Relaxed structures from a DFT study of interstitial F next to interstitial H in Ge (Fd-3m); at the measured lattice

They can include metastable forms, forms that only their symmetry keeps from distorting, and reference structures, such as a clean host or a free molecule. Many lattices were held, and may come from another functional. Learned potentials proposed many of the starting structures, and made any amorphous part.

A supercell with the defect (1 F, 64 Ge and 1 H atoms), relaxed in r2SCAN:
66
Lattice="-11.3141 0.0001 0 -0.0001 11.3155 0 0 0 -11.3156" pbc="T T T"
Ge -10.407 0.516 -10.808
Ge -2.185 3.606 -10.678
Ge -4.95 0.717 -10.6
Ge -7.769 3.543 -10.612
Ge -10.614 6.372 -10.602
Ge -4.976 6.389 -10.623
Ge -7.755 9.169 -10.614
Ge -2.125 9.181 -10.605
H -0.007 1.384 -9.894
Ge -6.372 2.131 -9.191
Ge -9.175 4.967 -9.207
Ge -3.587 4.999 -9.207
Ge -6.364 7.777 -9.192
Ge -0.717 7.781 -9.184
Ge -9.145 10.553 -9.178
Ge -3.554 10.584 -9.202
Ge -1.043 2.446 -8.857
Ge -7.772 0.704 -7.784
Ge -4.984 3.544 -7.769
F -2.142 3.527 -7.757
Ge -7.781 6.376 -7.777
Ge -2.135 6.388 -7.766
Ge -10.611 9.182 -7.776
Ge -4.967 9.189 -7.773
Ge -2.191 0.615 -7.711
Ge -10.537 3.606 -7.716
Ge -9.171 2.113 -6.36
Ge -6.383 4.959 -6.36
Ge -9.188 7.787 -6.359
Ge -3.542 7.797 -6.359
Ge -6.368 10.611 -6.359
Ge -3.577 2.114 -6.323
Ge -0.693 5 -6.314
Ge -0.699 10.584 -6.347
Ge -10.616 0.717 -4.951
Ge -7.779 9.197 -4.952
Ge -4.971 0.693 -4.93
Ge -7.777 3.535 -4.942
Ge -2.132 3.544 -4.917
Ge -10.592 6.389 -4.924
Ge -4.953 6.365 -4.948
Ge -2.128 9.189 -4.934
Ge -6.358 2.125 -3.543
Ge -0.71 2.131 -3.528
Ge -9.185 4.957 -3.535
Ge -3.54 4.959 -3.518
Ge -6.363 7.785 -3.537
Ge -0.709 7.777 -3.536
Ge -9.195 10.614 -3.545
Ge -3.541 10.61 -3.532
Ge -7.755 0.704 -2.146
Ge -2.117 0.704 -2.129
Ge -10.605 3.543 -2.131
Ge -4.959 3.535 -2.124
Ge -7.776 6.36 -2.125
Ge -2.125 6.375 -2.12
Ge -10.602 9.169 -2.146
Ge -4.949 9.197 -2.121
Ge -9.139 2.151 -0.761
Ge -0.723 10.553 -0.755
Ge -3.541 2.113 -0.728
Ge -6.364 4.957 -0.715
Ge -0.695 4.967 -0.724
Ge -9.19 7.771 -0.71
Ge -3.541 7.786 -0.712
Ge -6.356 10.614 -0.705

A supercell with the defect (1 F, 64 Ge and 1 H atoms), relaxed in HSE06:
66
Lattice="-11.3141 0.0001 0 -0.0001 11.3155 0 0 0 -11.3156" pbc="T T T"
Ge -10.413 0.517 -10.803
Ge -2.191 3.611 -10.677
Ge -4.95 0.713 -10.603
Ge -7.771 3.539 -10.609
Ge -10.611 6.37 -10.604
Ge -4.977 6.39 -10.623
Ge -7.754 9.168 -10.614
Ge -2.122 9.184 -10.607
H -0.015 1.368 -9.887
Ge -6.371 2.127 -9.193
Ge -9.176 4.965 -9.205
Ge -3.59 5.004 -9.204
Ge -6.363 7.779 -9.192
Ge -0.712 7.783 -9.189
Ge -9.141 10.553 -9.181
Ge -3.548 10.588 -9.203
Ge -1.055 2.462 -8.848
Ge -7.773 0.704 -7.783
Ge -4.983 3.541 -7.771
F -2.149 3.537 -7.758
Ge -7.78 6.374 -7.777
Ge -2.132 6.39 -7.77
Ge -10.609 9.184 -7.779
Ge -4.963 9.191 -7.775
Ge -2.194 0.622 -7.707
Ge -10.539 3.61 -7.71
Ge -9.173 2.114 -6.359
Ge -6.38 4.957 -6.362
Ge -9.188 7.786 -6.361
Ge -3.539 7.797 -6.362
Ge -6.366 10.611 -6.361
Ge -0.697 10.588 -6.352
Ge -3.582 2.116 -6.319
Ge -0.697 5.004 -6.311
Ge -4.95 6.364 -4.951
Ge -7.777 9.194 -4.953
Ge -10.612 0.713 -4.949
Ge -4.973 0.694 -4.927
Ge -7.778 3.535 -4.942
Ge -2.13 3.541 -4.919
Ge -10.593 6.389 -4.924
Ge -2.126 9.191 -4.938
Ge -6.361 2.125 -3.54
Ge -0.708 2.127 -3.53
Ge -9.187 4.956 -3.535
Ge -3.538 4.957 -3.521
Ge -6.361 7.781 -3.538
Ge -0.709 7.779 -3.537
Ge -9.191 10.611 -3.544
Ge -3.539 10.611 -3.534
Ge -7.757 0.703 -2.142
Ge -2.118 0.704 -2.127
Ge -10.606 3.539 -2.129
Ge -4.959 3.535 -2.123
Ge -7.776 6.359 -2.124
Ge -2.124 6.374 -2.121
Ge -10.601 9.168 -2.146
Ge -4.947 9.194 -2.123
Ge -9.14 2.149 -0.759
Ge -0.719 10.552 -0.759
Ge -3.541 2.114 -0.727
Ge -6.365 4.956 -0.713
Ge -0.695 4.966 -0.724
Ge -9.188 7.772 -0.711
Ge -3.539 7.786 -0.712
Ge -6.355 10.611 -0.708

A supercell with the defect (1 F, 64 Ge and 1 H atoms), relaxed in PBEsol:
66
Lattice="-11.3141 0.0001 0 -0.0001 11.3155 0 0 0 -11.3156" pbc="T T T"
Ge -10.402 0.512 -10.813
Ge -2.191 3.611 -10.676
Ge -4.95 0.715 -10.603
Ge -7.769 3.543 -10.608
Ge -10.612 6.371 -10.604
Ge -4.974 6.388 -10.624
Ge -7.752 9.166 -10.615
Ge -2.122 9.184 -10.606
H -0.028 1.351 -9.873
Ge -6.371 2.128 -9.193
Ge -9.177 4.968 -9.205
Ge -3.588 5.002 -9.202
Ge -6.361 7.777 -9.192
Ge -0.713 7.782 -9.188
Ge -9.14 10.55 -9.181
Ge -3.55 10.587 -9.203
Ge -1.045 2.45 -8.856
Ge -7.773 0.703 -7.784
Ge -4.986 3.542 -7.771
Ge -7.781 6.376 -7.777
Ge -2.132 6.389 -7.769
Ge -10.61 9.184 -7.779
Ge -4.964 9.19 -7.775
Ge -2.196 0.62 -7.706
F -2.161 3.54 -7.739
Ge -10.54 3.612 -7.71
Ge -9.172 2.114 -6.361
Ge -6.382 4.959 -6.362
Ge -9.188 7.788 -6.361
Ge -3.538 7.798 -6.362
Ge -6.366 10.611 -6.361
Ge -0.698 10.587 -6.35
Ge -3.578 2.121 -6.323
Ge -0.699 5.002 -6.312
Ge -10.613 0.715 -4.95
Ge -4.95 6.364 -4.951
Ge -7.777 9.196 -4.952
Ge -4.97 0.694 -4.93
Ge -7.777 3.534 -4.942
Ge -2.13 3.542 -4.916
Ge -10.591 6.388 -4.926
Ge -2.126 9.19 -4.937
Ge -6.359 2.124 -3.542
Ge -0.707 2.128 -3.529
Ge -9.185 4.956 -3.536
Ge -3.539 4.959 -3.519
Ge -6.361 7.782 -3.539
Ge -0.708 7.777 -3.539
Ge -9.192 10.612 -3.544
Ge -3.539 10.611 -3.534
Ge -7.758 0.704 -2.142
Ge -2.117 0.703 -2.127
Ge -10.608 3.543 -2.131
Ge -4.959 3.534 -2.123
Ge -7.775 6.359 -2.125
Ge -2.125 6.376 -2.12
Ge -10.601 9.166 -2.148
Ge -4.949 9.196 -2.124
Ge -9.139 2.158 -0.761
Ge -0.72 10.55 -0.76
Ge -3.54 2.114 -0.727
Ge -6.364 4.956 -0.714
Ge -0.696 4.968 -0.723
Ge -9.188 7.772 -0.712
Ge -3.54 7.788 -0.712
Ge -6.356 10.613 -0.707

A supercell with the defect (1 F, 64 Ge and 1 H atoms), relaxed in RPBE:
66
Lattice="-11.3141 0.0001 0 -0.0001 11.3155 0 0 0 -11.3156" pbc="T T T"
Ge -10.398 0.511 -10.817
Ge -2.189 3.609 -10.678
Ge -4.95 0.715 -10.603
Ge -7.768 3.545 -10.607
Ge -10.612 6.372 -10.604
Ge -4.977 6.393 -10.628
Ge -7.753 9.167 -10.615
Ge -2.122 9.184 -10.604
H -0.021 1.348 -9.879
Ge -6.371 2.128 -9.193
Ge -9.177 4.967 -9.205
Ge -3.592 5.005 -9.207
Ge -6.363 7.777 -9.191
Ge -0.713 7.781 -9.188
Ge -9.141 10.55 -9.177
Ge -3.551 10.587 -9.204
Ge -1.028 2.431 -8.873
Ge -7.773 0.704 -7.784
Ge -4.986 3.542 -7.771
Ge -7.782 6.376 -7.776
Ge -2.132 6.389 -7.769
Ge -10.612 9.184 -7.779
Ge -4.964 9.191 -7.775
Ge -2.197 0.619 -7.705
F -2.158 3.541 -7.742
Ge -10.538 3.609 -7.712
Ge -9.172 2.113 -6.36
Ge -6.382 4.959 -6.361
Ge -9.187 7.79 -6.361
Ge -3.539 7.798 -6.362
Ge -6.367 10.61 -6.361
Ge -3.585 2.116 -6.316
Ge -0.694 5.006 -6.308
Ge -0.697 10.587 -6.35
Ge -10.613 0.715 -4.95
Ge -4.949 6.364 -4.952
Ge -7.777 9.196 -4.951
Ge -4.975 0.69 -4.925
Ge -7.778 3.535 -4.942
Ge -2.13 3.542 -4.915
Ge -10.587 6.393 -4.923
Ge -2.126 9.191 -4.937
Ge -6.361 2.125 -3.54
Ge -0.708 2.128 -3.529
Ge -9.185 4.957 -3.535
Ge -3.539 4.959 -3.518
Ge -6.361 7.782 -3.539
Ge -0.71 7.777 -3.537
Ge -9.193 10.613 -3.543
Ge -3.539 10.61 -3.532
Ge -7.76 0.705 -2.141
Ge -2.117 0.704 -2.128
Ge -10.609 3.545 -2.132
Ge -4.958 3.535 -2.123
Ge -7.775 6.36 -2.125
Ge -2.125 6.376 -2.119
Ge -10.601 9.168 -2.147
Ge -4.95 9.197 -2.123
Ge -9.139 2.164 -0.761
Ge -0.724 10.551 -0.759
Ge -3.54 2.113 -0.727
Ge -6.364 4.957 -0.715
Ge -0.696 4.967 -0.722
Ge -9.189 7.772 -0.711
Ge -3.539 7.79 -0.713
Ge -6.357 10.613 -0.706
